Relaxed structures: P4/mcc TaTe4(100) on P6422 TaSi2(10-10)

2 cells of TaTe4(100) on 3 of TaSi2(10-10), with [010] along [0001]; the film is strained by +4.2% and +0.0% in the plane and −0.2% along its normal. The learned potential PET-MAD placed the film on the substrate, for up to three pairs of terminations. DFT then relaxed up to 6 Å on each side of the interface, with the rest of the substrate held and the rest of the film rigid, and the same atoms of each slab alone.

The interface (54 Si, 35 Ta and 32 Te atoms), relaxed in r2SCAN+rVV10:
121
Lattice="0 6.5525 0 -14.3016 0 0 0 0 38.4" pbc="T T F"
Si -12.929 2.404 7.463
Si -8.162 2.404 7.463
Si -3.395 2.404 7.463
Si -10.899 6.343 7.466
Si -6.132 6.343 7.466
Si -1.365 6.343 7.466
Si -9.535 4.369 7.889
Si -4.768 4.369 7.889
Si -0.001 4.369 7.889
Ta -13.17 0.007 8.617
Ta -8.403 0.007 8.617
Ta -3.635 0.007 8.617
Ta -10.665 2.18 8.621
Ta -5.897 2.18 8.621
Ta -1.13 2.18 8.621
Si -11.917 4.37 9.242
Si -7.15 4.37 9.242
Si -2.383 4.37 9.242
Si -10.804 0.018 10.047
Si -6.037 0.018 10.047
Si -1.27 0.018 10.047
Si -13.028 2.169 10.047
Si -8.261 2.169 10.047
Si -3.494 2.169 10.047
Ta -9.537 4.369 10.665
Ta -4.77 4.369 10.665
Ta -0.003 4.369 10.665
Si -10.772 2.205 11.322
Si -6.005 2.205 11.322
Si -1.238 2.205 11.322
Si -13.064 6.534 11.319
Si -8.296 6.534 11.319
Si -3.529 6.534 11.319
Si -11.92 4.369 11.935
Si -7.152 4.369 11.935
Si -2.385 4.369 11.935
Ta -10.726 0 12.7
Ta -5.959 0 12.7
Ta -1.192 0 12.7
Ta -13.11 2.184 12.7
Ta -8.343 2.184 12.7
Ta -3.575 2.184 12.7
Si -9.53 4.373 13.461
Si -4.771 4.37 13.465
Si -0.001 4.364 13.464
Si -8.377 0.004 14.113
Si -3.628 0.004 14.133
Si -10.671 2.193 14.104
Si -5.913 2.18 14.127
Si -1.146 2.176 14.128
Si -13.164 6.544 14.107
Ta -11.917 4.37 14.806
Ta -7.147 4.366 14.815
Ta -2.39 4.366 14.771
Si -13.197 2.188 15.393
Si -8.428 2.211 15.441
Si -3.675 2.203 15.446
Si -10.622 6.54 15.383
Si -5.864 6.537 15.432
Si -1.12 6.526 15.454
Si -9.518 4.358 16.115
Si -4.777 4.371 16.115
Si -0.012 4.37 16.089
Ta -8.244 0.01 16.761
Ta -10.813 2.194 16.77
Ta -6.038 2.196 16.787
Ta -1.227 2.184 16.804
Ta -13.031 6.506 16.776
Ta -3.546 6.547 16.832
Si -2.369 4.373 17.651
Si -11.899 4.362 17.814
Si -7.179 4.377 17.768
Si -13.24 2.212 18.032
Si -10.585 6.477 17.959
Si -3.661 2.215 18.108
Si -1.025 0.032 18.191
Si -5.795 0.014 18.292
Si -8.714 2.021 18.346
Ta -4.779 4.303 18.905
Ta -14.298 4.428 18.884
Ta -9.507 4.377 18.879
Te -9.48 0.302 20.428
Te -5.841 1.911 20.36
Te -2.361 4.372 20.499
Te -13.119 2.264 20.556
Te -2.317 1.577 21.177
Te -5.893 5.395 21.518
Te -13.063 5.61 21.505
Te -9.411 3.31 21.609
Ta -7.487 1.065 22.582
Ta -11.367 1.179 22.555
Ta -4.55 0.972 22.726
Ta -0.084 1.116 22.773
Te -2.284 5.724 23.235
Te -5.903 3.219 23.537
Te -9.468 5.645 23.455
Te -12.963 3.328 23.636
Te -9.422 1.93 24.639
Te -2.319 1.909 24.648
Te -12.851 0.111 24.842
Te -6.021 0.04 24.862
Te -9.421 0.057 26.94
Te -2.27 0.057 26.94
Te -12.993 2.095 26.943
Te -5.842 2.095 26.943
Te -9.416 3.2 28.143
Te -2.265 3.2 28.143
Te -12.992 5.509 28.143
Te -5.841 5.509 28.143
Ta -11.199 1.079 29.017
Ta -7.63 1.079 29.016
Ta -4.048 1.079 29.017
Ta -0.479 1.079 29.016
Te -12.994 3.158 30.095
Te -5.843 3.158 30.095
Te -9.418 5.557 30.095
Te -2.268 5.557 30.095
Te -12.991 0.452 31.192
Te -5.84 0.452 31.192
Te -9.416 1.703 31.202
Te -2.265 1.703 31.202

The strained slab of P4/mcc TaTe4(100) alone (8 Ta and 32 Te atoms), relaxed in r2SCAN+rVV10:
40
Lattice="0 6.5525 0 -14.3016 0 0 0 0 24" pbc="T T F"
Te -9.437 0.358 6.72
Te -2.286 0.358 6.72
Te -13.012 1.685 6.718
Te -5.861 1.685 6.718
Te -9.435 3.075 7.773
Te -2.284 3.075 7.773
Te -13.011 5.522 7.773
Te -5.86 5.522 7.773
Ta -11.224 1.022 8.863
Ta -7.65 1.021 8.863
Ta -4.074 1.022 8.863
Ta -0.499 1.021 8.863
Te -13.013 3.164 9.722
Te -5.862 3.164 9.722
Te -9.437 5.431 9.72
Te -2.286 5.431 9.72
Te -13.012 0.05 10.938
Te -5.861 0.05 10.938
Te -9.437 1.993 10.939
Te -2.286 1.993 10.939
Te -9.449 0.001 13.061
Te -2.298 0.001 13.061
Te -13.021 2.039 13.064
Te -5.871 2.039 13.064
Te -9.445 3.144 14.264
Te -2.294 3.144 14.264
Te -13.02 5.453 14.264
Te -5.87 5.453 14.264
Ta -11.227 1.023 15.138
Ta -7.658 1.023 15.137
Ta -4.077 1.023 15.138
Ta -0.508 1.023 15.137
Te -13.023 3.102 16.216
Te -5.872 3.102 16.216
Te -9.447 5.501 16.216
Te -2.296 5.501 16.216
Te -13.02 0.396 17.313
Te -5.869 0.396 17.313
Te -9.444 1.647 17.323
Te -2.294 1.647 17.323

The interface (54 Si, 35 Ta and 32 Te atoms), relaxed in r2SCAN+rVV10:
121
Lattice="0 6.5525 0 -14.3016 0 0 0 0 38.4" pbc="T T F"
Ta -11.917 4.369 7.159
Ta -7.15 4.369 7.159
Ta -2.383 4.369 7.159
Si -10.818 0.061 7.467
Si -6.05 0.061 7.467
Si -1.283 0.061 7.467
Si -13.008 2.124 7.471
Si -8.241 2.124 7.471
Si -3.474 2.124 7.471
Si -9.533 4.371 8.111
Si -4.766 4.371 8.111
Si 0.001 4.371 8.111
Ta -10.735 2.202 8.925
Ta -5.968 2.202 8.925
Ta -1.201 2.202 8.925
Ta -13.101 6.541 8.919
Ta -8.334 6.541 8.919
Ta -3.567 6.541 8.919
Si -11.917 4.37 9.747
Si -7.15 4.37 9.747
Si -2.383 4.37 9.747
Si -13.071 2.187 10.294
Si -8.304 2.187 10.294
Si -3.536 2.187 10.294
Si -10.764 6.548 10.289
Si -5.997 6.548 10.289
Si -1.23 6.548 10.289
Ta -9.535 4.366 11.001
Ta -4.767 4.366 11.001
Ta 0 4.366 11.001
Si -13.05 0.004 11.622
Si -8.283 0.004 11.622
Si -3.516 0.004 11.622
Si -10.785 2.18 11.626
Si -6.018 2.18 11.626
Si -1.251 2.18 11.626
Si -11.918 4.368 12.269
Si -7.151 4.368 12.269
Si -2.384 4.368 12.269
Ta -10.726 0 13.023
Ta -5.959 0 13.023
Ta -1.192 0 13.023
Ta -13.11 2.184 13.023
Ta -8.343 2.184 13.023
Ta -3.575 2.184 13.023
Si -9.527 4.376 13.797
Si -4.761 4.375 13.803
Si -0.012 4.366 13.8
Si -10.678 2.184 14.446
Si -13.168 0.004 14.452
Si -8.387 0.008 14.451
Si -3.621 0.009 14.47
Si -5.905 2.186 14.453
Si -1.153 2.171 14.468
Ta -11.92 4.371 15.044
Ta -7.147 4.377 15.087
Ta -2.384 4.362 15.103
Si -13.184 2.198 15.743
Si -8.441 2.217 15.72
Si -10.643 6.526 15.744
Si -5.873 6.543 15.75
Si -3.651 2.199 15.787
Si -1.123 6.539 15.773
Si -14.277 4.351 16.432
Si -9.541 4.391 16.48
Si -4.78 4.394 16.455
Ta -13.047 0.044 17.144
Ta -8.301 0.085 17.142
Ta -10.769 2.16 17.099
Ta -6.055 2.165 17.106
Ta -3.538 0.073 17.213
Ta -1.192 2.135 17.192
Si -11.901 4.369 17.786
Si -2.422 4.344 17.859
Si -7.16 4.412 17.859
Si -10.603 6.352 18.346
Si -8.553 2.529 18.429
Si -0.904 6.094 18.441
Si -5.86 6.414 18.41
Si -13.164 2.389 18.494
Si -4.034 2.681 18.587
Te -2.271 1.145 19.823
Te -12.473 3.435 20.83
Te -8.736 1.682 20.859
Te -5.12 3.628 20.886
Te -12.342 0.49 22.048
Te -8.827 4.692 21.984
Te -5.315 0.58 22.079
Te -1.646 4.272 22.091
Ta -10.5 2.582 22.981
Ta -7.152 2.622 23.036
Ta -13.802 2.627 23.15
Ta -3.834 2.702 23.163
Te -1.669 0.81 23.583
Te -8.835 0.438 23.91
Te -12.216 4.768 23.963
Te -5.44 4.806 24.013
Te -1.66 3.426 25.128
Te -12.265 1.666 25.233
Te -5.369 1.681 25.246
Te -8.847 3.479 25.169
Te -8.826 1.564 27.39
Te -1.675 1.564 27.39
Te -12.398 3.602 27.393
Te -5.247 3.602 27.393
Te -12.397 0.464 28.593
Te -5.246 0.464 28.593
Te -8.821 4.707 28.593
Te -1.671 4.707 28.593
Ta -14.186 2.586 29.465
Ta -10.604 2.586 29.467
Ta -7.035 2.586 29.465
Ta -3.453 2.586 29.467
Te -8.823 0.511 30.545
Te -1.673 0.511 30.545
Te -12.399 4.665 30.544
Te -5.248 4.665 30.544
Te -12.396 1.959 31.641
Te -5.245 1.959 31.641
Te -8.821 3.209 31.652
Te -1.67 3.209 31.652
